Relaxed structures from a DFT study of Ag on Ir's site at the 1/2⟨110⟩ edge dislocation in Ir (Fm-3m)

They can include metastable forms and reference structures, such as a clean host or a free molecule. Learned potentials proposed many of the starting structures, and made any amorphous part.

The defect in the dipole's cell (AgIr743), relaxed in PBEsol with the first 502 atoms held:
744
Lattice="42.242 0 0 0.0701 26.5451 2.3458 0 0 9.383" pbc="T T T"
Ir 19.674 1.133 0.743
Ir 2.668 1.22 0.73
Ir 16.853 1.278 0.72
Ir 5.489 1.352 0.706
Ir 8.315 1.439 0.677
Ir 11.181 1.449 0.669
Ir 14.026 1.4 0.69
Ir 28.224 7.383 0.734
Ir 30.926 7.353 0.733
Ir 33.63 7.372 0.733
Ir 36.332 7.435 0.734
Ir 25.526 7.457 0.736
Ir 39.026 7.532 0.736
Ir 22.84 7.565 0.741
Ir 41.702 7.654 0.747
Ir 33.708 0.748 0.805
Ir 36.507 0.834 0.788
Ir 39.303 0.955 0.769
Ir 42.103 1.085 0.75
Ir 20.177 7.7 0.76
Ir 2.107 7.796 0.775
Ir 17.555 7.863 0.803
Ir 4.707 7.96 0.83
Ir 7.276 8.044 0.896
Ir 9.841 8.022 0.949
Ir 12.414 8.031 0.931
Ir 14.977 8.009 0.867
Ir 6.8 3.602 1.431
Ir 9.733 3.622 1.377
Ir 12.665 3.618 1.392
Ir 26.747 3.003 1.547
Ir 23.969 3.109 1.533
Ir 37.836 3.08 1.538
Ir 21.181 3.238 1.515
Ir 40.616 3.198 1.523
Ir 1.162 3.329 1.503
Ir 18.383 3.382 1.49
Ir 3.962 3.468 1.474
Ir 15.565 3.534 1.456
Ir 34.949 9.616 1.505
Ir 37.622 9.698 1.511
Ir 40.283 9.813 1.522
Ir 0.686 9.95 1.541
Ir 40.096 16.521 1.542
Ir 29.52 2.937 1.554
Ir 32.292 2.931 1.555
Ir 35.063 2.984 1.55
Ir 18.97 10.005 1.554
Ir 3.313 10.1 1.57
Ir 5.931 10.223 1.606
Ir 13.737 10.248 1.623
Ir 16.351 10.158 1.589
Ir 8.541 10.271 1.633
Ir 11.137 10.272 1.638
Ir 0.492 16.664 1.564
Ir 3.149 16.787 1.577
Ir 5.818 16.881 1.584
Ir 8.494 16.936 1.588
Ir 11.169 16.945 1.59
Ir 13.844 16.908 1.586
Ir 8.284 5.759 2.011
Ir 11.192 5.761 1.983
Ir 14.15 5.728 2.069
Ir 17.116 5.632 2.23
Ir 5.264 5.703 2.182
Ir 30.916 5.138 2.314
Ir 25.435 5.249 2.306
Ir 28.178 5.171 2.312
Ir 33.652 5.159 2.313
Ir 36.393 5.227 2.308
Ir 39.138 5.327 2.3
Ir 22.684 5.359 2.296
Ir 41.892 5.447 2.288
Ir 19.923 5.49 2.277
Ir 2.424 5.579 2.26
Ir 36.253 11.873 2.282
Ir 38.904 11.98 2.296
Ir 41.544 12.115 2.315
Ir 1.937 12.261 2.339
Ir 38.68 18.671 2.3
Ir 41.312 18.822 2.337
Ir 40.864 25.39 2.347
Ir 1.424 25.523 2.329
Ir 4.221 25.648 2.309
Ir 18.241 25.573 2.321
Ir 7.017 25.749 2.291
Ir 15.44 25.696 2.301
Ir 9.823 25.798 2.282
Ir 12.638 25.779 2.285
Ir 17.726 12.317 2.352
Ir 4.569 12.395 2.368
Ir 15.094 12.433 2.383
Ir 7.204 12.476 2.398
Ir 9.835 12.503 2.415
Ir 12.462 12.49 2.409
Ir 1.739 18.95 2.353
Ir 4.428 19.056 2.357
Ir 7.128 19.131 2.358
Ir 15.235 19.091 2.356
Ir 9.832 19.166 2.358
Ir 12.534 19.152 2.358
Ir 38.052 25.254 2.368
Ir 6.901 1.404 3.036
Ir 12.611 1.437 3.022
Ir 9.741 1.451 3.015
Ir 35.109 0.785 3.143
Ir 37.904 0.892 3.124
Ir 40.702 1.019 3.105
Ir 1.263 1.153 3.086
Ir 18.266 1.205 3.077
Ir 4.078 1.289 3.065
Ir 15.44 1.345 3.052
Ir 26.874 7.415 3.08
Ir 29.575 7.362 3.079
Ir 32.278 7.357 3.079
Ir 34.981 7.399 3.079
Ir 24.181 7.507 3.083
Ir 37.68 7.48 3.08
Ir 21.505 7.63 3.094
Ir 40.367 7.59 3.086
Ir 0.788 7.722 3.104
Ir 18.86 7.777 3.123
Ir 3.413 7.877 3.145
Ir 37.529 14.145 3.074
Ir 40.161 14.284 3.102
Ir 0.554 14.429 3.126
Ir 3.196 14.561 3.144
Ir 16.465 14.604 3.149
Ir 0.226 21.094 3.146
Ir 2.979 21.211 3.135
Ir 5.723 21.307 3.128
Ir 13.938 21.339 3.125
Ir 8.463 21.368 3.123
Ir 11.2 21.38 3.123
Ir 16.264 7.949 3.179
Ir 5.994 8.019 3.209
Ir 13.695 8.034 3.247
Ir 5.849 14.661 3.157
Ir 8.505 14.715 3.168
Ir 11.159 14.723 3.171
Ir 13.813 14.687 3.163
Ir 39.701 20.963 3.17
Ir 8.557 8.041 3.273
Ir 11.129 8.018 3.297
Ir 8.262 3.624 3.741
Ir 11.193 3.619 3.722
Ir 19.783 3.308 3.849
Ir 2.56 3.398 3.836
Ir 5.374 3.54 3.803
Ir 16.979 3.456 3.82
Ir 14.134 3.597 3.773
Ir 33.611 9.59 3.849
Ir 30.906 2.926 3.9
Ir 28.134 2.964 3.897
Ir 33.677 2.951 3.899
Ir 36.449 3.028 3.89
Ir 25.36 3.052 3.886
Ir 39.225 3.137 3.877
Ir 22.576 3.172 3.871
Ir 42.009 3.262 3.859
Ir 36.286 9.652 3.853
Ir 38.954 9.752 3.861
Ir 20.285 9.927 3.886
Ir 41.608 9.879 3.876
Ir 2.001 10.024 3.9
Ir 17.659 10.085 3.916
Ir 4.623 10.17 3.934
Ir 38.783 16.446 3.872
Ir 41.413 16.594 3.9
Ir 1.818 16.728 3.917
Ir 4.482 16.838 3.927
Ir 7.156 16.914 3.933
Ir 9.832 16.946 3.935
Ir 12.507 16.933 3.934
Ir 15.18 16.873 3.929
Ir 40.962 23.214 3.93
Ir 1.507 23.342 3.911
Ir 4.286 23.459 3.897
Ir 7.058 23.548 3.886
Ir 15.374 23.501 3.892
Ir 9.83 23.593 3.882
Ir 12.601 23.575 3.884
Ir 15.043 10.213 3.953
Ir 7.238 10.257 3.968
Ir 9.84 10.274 3.984
Ir 12.435 10.265 3.979
Ir 38.165 23.075 3.957
Ir 9.744 5.763 4.33
Ir 6.777 5.737 4.43
Ir 12.648 5.752 4.35
Ir 15.676 5.691 4.517
Ir 24.061 5.301 4.647
Ir 37.765 5.274 4.65
Ir 21.305 5.423 4.634
Ir 40.514 5.385 4.641
Ir 1.031 5.513 4.623
Ir 3.833 5.646 4.58
Ir 18.526 5.561 4.604
Ir 37.58 11.921 4.634
Ir 5.619 25.703 4.646
Ir 14.04 25.745 4.637
Ir 8.418 25.781 4.63
Ir 11.232 25.798 4.628
Ir 29.547 5.148 4.66
Ir 32.284 5.142 4.66
Ir 26.807 5.205 4.655
Ir 35.022 5.188 4.657
Ir 40.225 12.045 4.651
Ir 0.62 12.187 4.672
Ir 3.253 12.332 4.699
Ir 5.886 12.443 4.729
Ir 16.41 12.382 4.713
Ir 13.778 12.468 4.744
Ir 39.99 18.75 4.668
Ir 0.401 18.888 4.692
Ir 3.081 19.006 4.701
Ir 5.777 19.098 4.703
Ir 13.885 19.127 4.703
Ir 8.48 19.154 4.704
Ir 11.183 19.165 4.704
Ir 36.641 25.188 4.726
Ir 39.46 25.323 4.703
Ir 42.266 25.457 4.684
Ir 2.823 25.587 4.665
Ir 16.84 25.638 4.656
Ir 8.52 12.495 4.755
Ir 11.148 12.501 4.761
Ir 19.675 1.132 5.434
Ir 42.103 1.085 5.442
Ir 2.668 1.22 5.422
Ir 16.853 1.279 5.411
Ir 5.489 1.353 5.398
Ir 8.315 1.439 5.369
Ir 11.181 1.449 5.36
Ir 14.027 1.4 5.381
Ir 28.224 7.383 5.425
Ir 30.926 7.353 5.424
Ir 33.63 7.372 5.425
Ir 36.332 7.435 5.425
Ir 25.526 7.457 5.427
Ir 39.026 7.532 5.428
Ir 22.84 7.565 5.433
Ir 41.702 7.653 5.439
Ir 38.845 14.211 5.434
Ir 33.708 0.748 5.496
Ir 36.507 0.834 5.479
Ir 39.303 0.955 5.46
Ir 20.177 7.7 5.451
Ir 2.107 7.796 5.467
Ir 17.555 7.863 5.494
Ir 4.706 7.96 5.521
Ir 41.478 14.357 5.46
Ir 1.874 14.498 5.481
Ir 4.521 14.617 5.497
Ir 7.177 14.694 5.509
Ir 9.832 14.725 5.517
Ir 12.485 14.711 5.514
Ir 15.139 14.652 5.502
Ir 38.296 20.897 5.538
Ir 41.089 21.03 5.501
Ir 1.604 21.155 5.486
Ir 4.352 21.263 5.477
Ir 7.094 21.343 5.471
Ir 15.309 21.3 5.474
Ir 9.832 21.38 5.468
Ir 12.568 21.366 5.469
Ir 7.276 8.044 5.588
Ir 9.841 8.022 5.641
Ir 12.414 8.031 5.622
Ir 14.977 8.009 5.559
Ir 15.564 3.534 6.148
Ir 6.8 3.602 6.122
Ir 9.733 3.622 6.068
Ir 12.665 3.618 6.084
Ir 29.52 2.937 6.245
Ir 32.292 2.931 6.246
Ir 26.747 3.003 6.238
Ir 35.063 2.984 6.241
Ir 23.969 3.109 6.225
Ir 37.836 3.08 6.229
Ir 21.181 3.238 6.207
Ir 40.616 3.198 6.214
Ir 1.162 3.329 6.194
Ir 18.384 3.381 6.181
Ir 3.962 3.468 6.166
Ir 34.949 9.616 6.197
Ir 37.622 9.698 6.203
Ir 40.283 9.813 6.213
Ir 0.686 9.95 6.232
Ir 18.97 10.005 6.245
Ir 40.096 16.521 6.234
Ir 2.897 23.403 6.249
Ir 16.763 23.449 6.244
Ir 5.673 23.508 6.236
Ir 13.988 23.544 6.232
Ir 8.444 23.577 6.229
Ir 11.215 23.592 6.228
Ir 3.313 10.1 6.262
Ir 5.931 10.223 6.298
Ir 13.737 10.248 6.314
Ir 16.351 10.158 6.28
Ir 8.541 10.271 6.324
Ir 11.137 10.272 6.33
Ir 0.492 16.664 6.256
Ir 3.149 16.787 6.269
Ir 5.818 16.881 6.276
Ir 8.494 16.936 6.28
Ir 11.169 16.945 6.281
Ir 13.844 16.908 6.277
Ir 39.565 23.145 6.288
Ir 0.115 23.28 6.266
Ir 8.284 5.759 6.702
Ir 11.192 5.761 6.675
Ir 14.15 5.728 6.76
Ir 17.116 5.632 6.922
Ir 5.264 5.703 6.873
Ir 30.916 5.138 7.006
Ir 25.435 5.249 6.998
Ir 28.178 5.17 7.004
Ir 33.652 5.159 7.005
Ir 36.393 5.227 7
Ir 39.138 5.327 6.992
Ir 22.684 5.359 6.987
Ir 41.892 5.447 6.98
Ir 19.923 5.49 6.968
Ir 2.424 5.579 6.952
Ir 36.253 11.873 6.973
Ir 38.904 11.98 6.988
Ir 41.544 12.115 7.006
Ir 1.936 12.261 7.031
Ir 17.726 12.317 7.043
Ir 38.68 18.671 6.992
Ir 41.312 18.822 7.029
Ir 1.739 18.95 7.044
Ir 4.428 19.056 7.048
Ir 7.128 19.131 7.049
Ir 15.235 19.091 7.048
Ir 9.832 19.166 7.05
Ir 12.534 19.152 7.049
Ir 40.864 25.39 7.039
Ir 1.424 25.523 7.02
Ir 4.221 25.648 7.001
Ir 18.241 25.573 7.013
Ir 7.017 25.749 6.983
Ir 15.441 25.696 6.992
Ir 9.823 25.798 6.973
Ir 12.638 25.779 6.977
Ir 4.569 12.395 7.059
Ir 15.094 12.433 7.075
Ir 7.204 12.476 7.089
Ir 9.835 12.503 7.106
Ir 12.462 12.49 7.101
Ir 38.052 25.254 7.06
Ir 15.44 1.345 7.743
Ir 6.901 1.405 7.728
Ir 12.611 1.437 7.714
Ir 9.741 1.451 7.706
Ir 35.109 0.785 7.834
Ir 37.904 0.892 7.816
Ir 40.702 1.019 7.797
Ir 1.264 1.153 7.778
Ir 18.266 1.205 7.769
Ir 4.078 1.289 7.756
Ir 26.874 7.415 7.772
Ir 29.575 7.362 7.77
Ir 32.278 7.357 7.77
Ir 34.981 7.399 7.771
Ir 24.181 7.507 7.775
Ir 37.68 7.48 7.772
Ir 21.505 7.63 7.786
Ir 40.367 7.59 7.777
Ir 0.788 7.722 7.796
Ir 18.86 7.777 7.815
Ir 3.413 7.877 7.837
Ir 37.529 14.145 7.766
Ir 40.161 14.284 7.794
Ir 0.554 14.429 7.817
Ir 3.196 14.561 7.835
Ir 16.465 14.604 7.841
Ir 5.849 14.661 7.849
Ir 0.226 21.094 7.838
Ir 2.979 21.211 7.827
Ir 5.723 21.307 7.819
Ir 13.938 21.339 7.817
Ir 8.463 21.368 7.815
Ir 11.2 21.38 7.814
Ir 16.264 7.949 7.87
Ir 5.994 8.019 7.9
Ir 13.695 8.034 7.938
Ir 8.505 14.715 7.86
Ir 11.159 14.723 7.863
Ir 13.813 14.687 7.855
Ir 39.701 20.963 7.862
Ir 8.558 8.041 7.964
Ir 11.129 8.018 7.988
Ir 8.262 3.625 8.433
Ir 11.194 3.619 8.413
Ir 19.783 3.308 8.541
Ir 2.56 3.398 8.527
Ir 5.374 3.54 8.494
Ir 16.979 3.456 8.511
Ir 14.134 3.597 8.465
Ir 33.611 9.59 8.54
Ir 36.286 9.652 8.545
Ir 30.906 2.926 8.592
Ir 28.134 2.964 8.589
Ir 33.677 2.951 8.591
Ir 36.449 3.028 8.582
Ir 25.359 3.052 8.578
Ir 39.225 3.137 8.568
Ir 22.576 3.172 8.562
Ir 42.009 3.262 8.551
Ir 38.954 9.752 8.553
Ir 20.285 9.927 8.577
Ir 41.608 9.879 8.567
Ir 2.001 10.024 8.591
Ir 17.659 10.085 8.608
Ir 4.623 10.17 8.625
Ir 15.043 10.213 8.644
Ir 38.783 16.446 8.564
Ir 41.413 16.594 8.592
Ir 1.818 16.728 8.609
Ir 4.482 16.838 8.619
Ir 7.156 16.914 8.624
Ir 9.832 16.946 8.627
Ir 12.507 16.933 8.625
Ir 15.18 16.873 8.62
Ir 38.165 23.075 8.649
Ir 40.962 23.214 8.622
Ir 1.507 23.342 8.603
Ir 4.286 23.459 8.588
Ir 7.058 23.548 8.577
Ir 15.374 23.501 8.583
Ir 9.83 23.593 8.574
Ir 12.601 23.575 8.575
Ir 7.238 10.257 8.659
Ir 9.84 10.274 8.675
Ir 12.435 10.265 8.671
Ir 9.744 5.764 9.022
Ir 12.648 5.752 9.041
Ir 6.776 5.737 9.122
Ir 15.676 5.691 9.209
Ir 26.807 5.205 9.347
Ir 35.022 5.188 9.348
Ir 24.061 5.301 9.339
Ir 37.765 5.274 9.342
Ir 21.305 5.423 9.326
Ir 40.515 5.385 9.332
Ir 1.031 5.513 9.315
Ir 3.833 5.646 9.271
Ir 18.526 5.561 9.295
Ir 37.58 11.921 9.326
Ir 40.225 12.045 9.342
Ir 16.84 25.638 9.348
Ir 5.619 25.703 9.337
Ir 14.04 25.745 9.329
Ir 8.418 25.781 9.322
Ir 11.232 25.798 9.319
Ir 29.547 5.148 9.351
Ir 32.284 5.142 9.352
Ir 0.62 12.187 9.363
Ir 3.253 12.332 9.39
Ir 5.886 12.443 9.421
Ir 16.41 12.382 9.404
Ir 8.52 12.495 9.446
Ir 13.777 12.468 9.436
Ir 39.99 18.75 9.36
Ir 0.401 18.888 9.384
Ir 3.081 19.006 9.393
Ir 5.777 19.098 9.395
Ir 13.885 19.127 9.395
Ir 8.48 19.154 9.395
Ir 11.183 19.165 9.395
Ir 36.641 25.188 9.417
Ir 39.46 25.323 9.395
Ir 42.266 25.457 9.375
Ir 2.823 25.587 9.356
Ir 11.148 12.501 9.452
Ir 38.845 14.211 10.126
Ir 41.478 14.357 10.152
Ir 1.874 14.498 10.172
Ir 4.521 14.617 10.188
Ir 7.177 14.694 10.201
Ir 9.832 14.725 10.209
Ir 12.485 14.711 10.206
Ir 15.139 14.652 10.194
Ir 38.296 20.897 10.23
Ir 41.089 21.03 10.192
Ir 1.604 21.155 10.178
Ir 4.352 21.263 10.168
Ir 7.094 21.343 10.162
Ir 15.309 21.3 10.166
Ir 9.832 21.38 10.16
Ir 12.568 21.366 10.161
Ir 2.897 23.403 10.941
Ir 16.763 23.449 10.936
Ir 5.673 23.508 10.928
Ir 13.988 23.544 10.924
Ir 8.444 23.577 10.92
Ir 11.215 23.592 10.92
Ir 39.565 23.145 10.979
Ir 0.115 23.28 10.957
Ir 30.899 0.722 0.81
Ir 28.088 0.766 0.801
Ir 25.284 0.861 0.785
Ir 22.481 0.994 0.765
Ir 29.645 16.263 1.446
Ir 26.925 9.633 1.506
Ir 29.598 9.581 1.502
Ir 32.273 9.575 1.502
Ir 24.257 9.726 1.515
Ir 21.603 9.852 1.529
Ir 32.248 16.247 1.452
Ir 27.044 16.271 1.495
Ir 34.855 16.272 1.473
Ir 24.439 16.411 1.509
Ir 37.472 16.373 1.508
Ir 21.811 16.564 1.547
Ir 19.171 16.71 1.568
Ir 16.514 16.827 1.579
Ir 30.951 18.51 2.128
Ir 28.384 18.48 2.199
Ir 33.527 18.473 2.172
Ir 36.092 18.517 2.237
Ir 28.289 11.82 2.27
Ir 30.942 11.795 2.264
Ir 33.596 11.811 2.27
Ir 25.634 11.892 2.285
Ir 22.989 12.015 2.301
Ir 20.355 12.163 2.323
Ir 25.799 18.534 2.29
Ir 23.228 18.712 2.31
Ir 20.593 18.866 2.343
Ir 21.05 25.434 2.342
Ir 17.925 18.994 2.352
Ir 29.529 25.086 2.418
Ir 32.398 25.071 2.419
Ir 35.23 25.132 2.395
Ir 26.692 25.159 2.394
Ir 23.867 25.288 2.364
Ir 29.634 14.025 3.025
Ir 32.261 14.019 3.023
Ir 34.894 14.053 3.042
Ir 26.686 0.807 3.14
Ir 23.885 0.924 3.12
Ir 21.081 1.061 3.1
Ir 27.003 14.066 3.05
Ir 24.37 14.175 3.079
Ir 21.74 14.326 3.11
Ir 19.108 14.478 3.132
Ir 19.435 21.139 3.145
Ir 16.683 21.254 3.133
Ir 29.491 0.736 3.153
Ir 32.307 0.727 3.154
Ir 36.88 20.833 3.231
Ir 25.025 20.867 3.236
Ir 22.203 21.004 3.169
Ir 28.008 20.791 3.38
Ir 30.954 20.762 3.448
Ir 33.868 20.766 3.405
Ir 30.936 9.573 3.847
Ir 30.953 16.246 3.794
Ir 25.741 16.331 3.846
Ir 28.355 16.261 3.813
Ir 33.551 16.252 3.805
Ir 36.164 16.313 3.835
Ir 28.261 9.601 3.85
Ir 25.59 9.673 3.857
Ir 22.929 9.786 3.867
Ir 23.122 16.481 3.877
Ir 20.494 16.64 3.905
Ir 17.844 16.772 3.92
Ir 20.945 23.257 3.928
Ir 18.155 23.39 3.907
Ir 29.491 22.908 4.047
Ir 35.336 22.935 3.995
Ir 26.572 22.967 3.996
Ir 23.74 23.113 3.959
Ir 32.417 22.898 4.053
Ir 27.104 18.502 4.55
Ir 29.671 18.494 4.486
Ir 32.247 18.495 4.484
Ir 34.809 18.48 4.548
Ir 29.617 11.801 4.612
Ir 32.269 11.797 4.612
Ir 34.925 11.836 4.621
Ir 24.31 11.948 4.638
Ir 26.962 11.859 4.619
Ir 24.527 18.618 4.624
Ir 37.382 18.587 4.617
Ir 21.67 12.085 4.658
Ir 19.04 12.241 4.683
Ir 21.916 18.792 4.674
Ir 19.264 18.932 4.694
Ir 16.582 19.046 4.701
Ir 25.278 25.217 4.725
Ir 22.455 25.362 4.699
Ir 19.644 25.504 4.677
Ir 28.107 25.109 4.754
Ir 30.963 25.073 4.768
Ir 33.818 25.09 4.755
Ir 28.319 14.04 5.382
Ir 30.947 14.02 5.365
Ir 33.577 14.03 5.376
Ir 25.685 14.115 5.412
Ir 36.212 14.091 5.404
Ir 23.054 14.248 5.438
Ir 30.902 0.724 5.502
Ir 28.088 0.765 5.494
Ir 25.286 0.861 5.477
Ir 22.485 0.991 5.455
Ir 20.425 14.405 5.467
Ir 17.788 14.546 5.487
Ir 23.608 20.931 5.54
Ir 20.818 21.073 5.501
Ir 18.058 21.2 5.484
Ir 26.537 20.82 5.668
Ir 35.396 20.793 5.661
Ir 29.504 20.774 5.767
Ir 32.396 20.757 5.791
Ir 32.251 16.247 6.143
Ir 26.925 9.633 6.198
Ir 29.599 9.582 6.193
Ir 32.273 9.576 6.193
Ir 24.256 9.725 6.206
Ir 21.604 9.853 6.221
Ir 27.051 16.3 6.178
Ir 29.656 16.252 6.151
Ir 34.857 16.273 6.163
Ir 24.433 16.403 6.209
Ir 37.473 16.372 6.2
Ir 21.812 16.565 6.24
Ir 19.172 16.71 6.259
Ir 16.514 16.827 6.271
Ir 25.157 23.028 6.319
Ir 36.758 23.004 6.318
Ir 22.345 23.183 6.286
Ir 19.549 23.325 6.262
Ir 28.031 22.93 6.371
Ir 30.959 22.907 6.403
Ir 33.89 22.898 6.374
Ir 28.402 18.506 6.812
Ir 30.959 18.505 6.819
Ir 25.823 18.54 6.903
Ir 33.53 18.476 6.86
Ir 36.094 18.518 6.93
Ir 28.289 11.818 6.962
Ir 30.939 11.802 6.957
Ir 33.596 11.811 6.961
Ir 25.635 11.889 6.975
Ir 22.991 12.022 6.995
Ir 20.355 12.162 7.014
Ir 23.241 18.711 7
Ir 20.596 18.865 7.03
Ir 17.926 18.993 7.045
Ir 21.049 25.433 7.034
Ir 29.531 25.087 7.11
Ir 32.398 25.073 7.11
Ir 35.23 25.131 7.086
Ir 26.692 25.158 7.083
Ir 23.869 25.286 7.056
Ir 29.633 14.028 7.718
Ir 32.263 14.018 7.714
Ir 27.002 14.07 7.739
Ir 34.894 14.054 7.734
Ir 29.492 0.736 7.845
Ir 32.309 0.73 7.847
Ir 26.686 0.807 7.832
Ir 23.885 0.924 7.812
Ir 21.081 1.06 7.791
Ir 24.368 14.167 7.769
Ir 21.739 14.326 7.8
Ir 19.108 14.479 7.823
Ir 19.438 21.139 7.836
Ir 16.684 21.254 7.824
Ir 25.051 20.846 7.933
Ir 36.881 20.834 7.923
Ir 22.206 21.002 7.864
Ir 28.072 20.838 8.057
Ir 30.933 20.756 8.145
Ir 33.873 20.767 8.095
Ir 28.261 9.601 8.541
Ir 30.936 9.573 8.538
Ir 25.589 9.673 8.548
Ir 28.354 16.247 8.493
Ir 30.954 16.247 8.488
Ir 25.733 16.298 8.53
Ir 33.553 16.251 8.496
Ir 36.163 16.314 8.528
Ir 22.927 9.785 8.557
Ir 23.125 16.484 8.569
Ir 20.493 16.639 8.595
Ir 17.844 16.774 8.612
Ir 23.75 23.106 8.645
Ir 20.947 23.256 8.619
Ir 18.155 23.39 8.598
Ir 32.407 22.894 8.747
Ir 35.339 22.935 8.685
Ir 26.576 22.96 8.686
Ir 29.525 22.926 8.75
Ir 29.688 18.492 9.175
Ir 32.243 18.491 9.177
Ir 34.804 18.48 9.239
Ag 27.109 18.568 9.239
Ir 29.616 11.8 9.304
Ir 32.269 11.797 9.304
Ir 34.924 11.836 9.313
Ir 24.309 11.946 9.331
Ir 26.961 11.855 9.314
Ir 21.67 12.086 9.349
Ir 24.514 18.612 9.331
Ir 37.384 18.588 9.309
Ir 19.039 12.241 9.374
Ir 21.921 18.791 9.364
Ir 19.272 18.933 9.386
Ir 16.58 19.047 9.392
Ir 28.105 25.111 9.443
Ir 33.817 25.089 9.446
Ir 25.279 25.219 9.414
Ir 22.457 25.36 9.389
Ir 19.645 25.503 9.369
Ir 30.968 25.08 9.463
Ir 28.319 14.04 10.073
Ir 30.947 14.017 10.058
Ir 33.576 14.032 10.068
Ir 25.686 14.114 10.102
Ir 36.212 14.091 10.095
Ir 23.055 14.249 10.132
Ir 20.426 14.405 10.159
Ir 17.788 14.546 10.179
Ir 23.622 20.934 10.231
Ir 20.816 21.073 10.192
Ir 18.057 21.199 10.175
Ir 35.392 20.792 10.353
Ir 26.48 20.869 10.37
Ir 29.471 20.756 10.47
Ir 32.404 20.758 10.477
Ir 25.152 23.044 11.016
Ir 36.757 23.004 11.01
Ir 22.344 23.184 10.976
Ir 19.55 23.325 10.954
Ir 28.034 22.929 11.06
Ir 30.949 22.897 11.101
Ir 33.891 22.899 11.064
